Relaxed surfaces of Ta2InC (P63/mmc)

Miller indices refer to the conventional cell with roughly a = 3.1 Å, c = 14.4 Å. A slab's termination, or an adsorbate's site, needn't be the most stable one. Unless it was free, the lattice is the bulk crystal's, which may come from another functional.

A (0001) slab (2 C, 2 In and 4 Ta atoms), relaxed in r2SCAN with the first 3 atoms held:
8
Lattice="3.1499 0 0 -1.5749 2.7279 0 0 0 26.9388" pbc="T T F"
In 1.575 0.909 12.265
Ta 0 1.819 14.674
C 0 0 15.877
Ta 1.575 0.909 7.471
C 0 0 8.62
Ta 0 1.819 9.846
Ta 1.575 0.909 17.075
In 0 1.819 19.564

A (10-10) slab (8 C, 8 In and 16 Ta atoms), relaxed in r2SCAN:
32
Lattice="3.1499 0 0 0 14.4478 0 0 0 26.7209" pbc="T T F"
In 1.575 10.836 7.484
Ta 0 8.51 8.626
Ta 0 13.162 8.626
C 1.575 0.042 9.188
C 1.575 7.182 9.188
Ta 0 1.109 10.201
Ta 0 6.115 10.201
In 0 10.836 10.335
In 1.575 3.612 10.627
Ta 1.575 8.453 11.136
Ta 1.575 13.219 11.136
C 0 0.002 12.03
C 0 7.222 12.03
Ta 1.575 1.21 12.909
Ta 1.575 6.014 12.909
In 1.575 10.836 13.085
In 0 3.612 13.635
Ta 0 8.434 13.811
Ta 0 13.238 13.811
C 1.575 7.226 14.691
C 1.575 14.446 14.691
Ta 0 1.229 15.585
Ta 0 5.995 15.585
In 0 10.836 16.094
In 1.575 3.612 16.386
Ta 1.575 8.333 16.52
Ta 1.575 13.339 16.52
C 0 7.266 17.533
C 0 14.406 17.533
Ta 1.575 1.286 18.094
Ta 1.575 5.938 18.094
In 0 3.612 19.237
